Relaxed structures from a DFT study of interstitial O in amorphous In-Ga-Zn oxide (In:Ga:Zn = 10:1:1)

They can include metastable forms and reference structures, such as a clean host or a free molecule. Learned potentials proposed many of the starting structures, and made any amorphous part.

A periodic cell (Ga6In60O106Zn6, charge -2), relaxed in HSE06:
178
Lattice="13.3122 0 0 0 13.3122 0 0 0 13.3122" pbc="T T T"
In 12.1 8.82 0.289
In 2.203 2.861 0.396
Zn 7.183 6.01 0.515
O 2.838 0.81 0.645
In 10.004 3.611 0.761
O 9.135 5.552 0.801
O 10.036 8.155 0.764
In 7.551 12.725 0.755
O 1.217 11.699 0.945
O 6.441 4.127 0.956
O 3.652 4.224 1.031
O 5.852 9.2 1.033
O 11.004 1.673 1.057
In 2.648 6.125 1.124
In 8.093 8.887 1.052
O 6.178 0.989 1.159
O 3.404 8.031 1.199
Zn 12.95 1.921 1.251
Zn 5.238 11.011 1.291
Ga 7.319 2.517 1.386
In 2.097 9.754 1.356
In 12.366 12.114 1.377
O 11.827 4.603 1.549
O 8.059 10.845 1.485
O 12.519 7.334 1.72
In 10.702 6.471 1.932
O 11.974 10.218 1.938
O 3.54 11.114 2.17
O 0.188 0.328 2.257
O 1.228 2.861 2.296
O 7.194 7.261 2.266
O 8.883 2.911 2.463
In 5.108 7.934 2.528
In 2.248 12.904 2.512
O 8.157 0.029 2.716
In 5.347 4.37 2.783
O 1.538 5.874 2.872
In 9.984 1.15 2.96
O 4.281 6.148 3.081
O 11.052 12.657 3.121
O 6.403 2.575 3.166
O 5.943 11.787 3.185
In 13.118 4.117 3.252
O 1.614 9.083 3.329
In 0.254 7.519 3.431
In 5.899 0.58 3.542
In 8.065 11.351 3.502
O 3.79 0.632 3.574
O 9.746 6.294 3.73
Ga 7.943 6.522 3.76
O 9.265 9.63 3.792
O 11.811 2.401 3.924
In 11.289 10.373 3.952
In 2.498 2.364 4.154
O 3.911 3.837 4.166
O 6.966 5.015 4.229
Ga 2.82 5.352 4.182
In 4.301 10.911 4.194
In 12.706 0.348 4.288
O 4.888 8.935 4.328
O 12.535 5.822 4.422
O 2.367 11.602 4.52
O 1.367 0.751 4.652
In 7.822 2.972 4.708
O 12.551 8.794 4.721
O 1.319 4.038 4.805
O 12.817 11.599 4.914
O 9.314 1.371 4.976
In 1.028 10.07 5.167
O 7.596 7.412 5.337
O 6.544 1.171 5.518
In 10.706 5.613 5.472
O 7.859 11.538 5.527
O 2.647 6.314 5.733
O 9.404 3.998 5.813
In 8.959 8.958 5.791
In 2.811 13.136 5.879
In 11.022 2.427 5.981
In 4.148 8.003 6.041
O 10.683 10.156 6.104
O 3.297 1.801 6.245
In 0.564 5.424 6.216
O 4.662 11.714 6.163
O 12.122 0.668 6.285
In 6.824 5.724 6.379
In 8.611 0.032 6.462
O 2.598 9.307 6.503
O 6.875 3.589 6.653
O 11.948 4.308 6.671
O 10.224 7.269 6.669
In 5.252 2.271 6.874
In 11.943 8.634 6.887
O 5.048 6.425 6.956
O 0.225 7.313 6.983
In 12.167 11.886 6.977
In 6.527 10.848 7.086
O 0.168 10.146 7.197
O 9.702 1.724 7.642
Zn 2.25 2.823 7.631
Zn 3.434 5.435 7.584
O 5.116 9.279 7.615
O 8.127 9.567 7.599
O 10.192 12.392 7.593
O 2.264 12.403 7.752
In 8.628 3.468 7.934
O 1.183 4.4 7.891
In 3.614 10.821 7.881
O 7.346 12.589 7.946
O 4.064 3.684 8.035
O 8.002 5.565 8.127
In 1.453 8.464 8.187
In 9.622 10.658 8.592
In 9.815 6.462 8.663
O 5.357 1.438 8.801
In 12.442 4.422 8.828
O 2.833 6.816 8.82
O 11.259 9.42 8.794
O 12.654 12.66 8.991
In 11.046 0.865 9.087
O 10.234 4.318 9.137
O 11.822 6.477 9.051
Ga 6.176 13.196 9.202
O 2.242 1.82 9.305
O 5.093 11.699 9.275
O 12.545 2.38 9.369
O 2.894 9.596 9.412
In 1.357 13.162 9.439
In 4.494 8.059 9.501
O 6.371 7.206 9.744
O 7.791 3.212 9.881
In 4.163 2.722 10.028
In 6.911 5.229 10.027
O 0.654 8.056 10.185
O 9.483 7.696 10.32
O 8.327 10.56 10.301
O 10.336 12.436 10.293
In 11.822 8.118 10.385
O 5.041 4.62 10.602
O 0.331 4.728 10.637
In 7.57 8.648 10.645
O 7.209 0.073 10.73
In 1.778 6.26 10.745
O 10.005 1.818 10.789
In 0.851 2.633 10.816
Ga 9.633 3.706 10.813
O 1.034 11.349 10.935
In 12.212 11.603 10.962
Ga 8.627 12.222 10.991
O 5.585 9.326 11.092
O 0.755 0.62 11.299
O 3.274 7.606 11.344
In 4.734 11.216 11.301
Zn 7.392 1.969 11.374
O 8.5 5.171 11.383
In 1.817 9.404 11.385
O 3.607 12.973 11.475
O 2.854 3.186 11.706
O 11.721 9.743 11.723
O 5.462 2.268 11.883
O 10.865 4.066 12.207
O 11.72 6.883 12.235
In 9.612 6.711 12.288
In 10.455 0.848 12.525
In 1.806 12.649 12.514
In 4.916 4.305 12.638
O 7.769 7.814 12.596
O 3.394 10.197 12.598
In 12.733 4.996 12.702
In 4.695 8.278 12.746
O 9.035 12.65 12.72
O 1.407 5.761 12.85
O 11.969 12.727 12.765
In 4.724 0.662 12.96
O 0.231 2.943 12.972
O 5.764 12.053 13.045
O 8.42 2.249 13.13
O 5.329 6.324 13.236
O 0.851 8.992 13.208
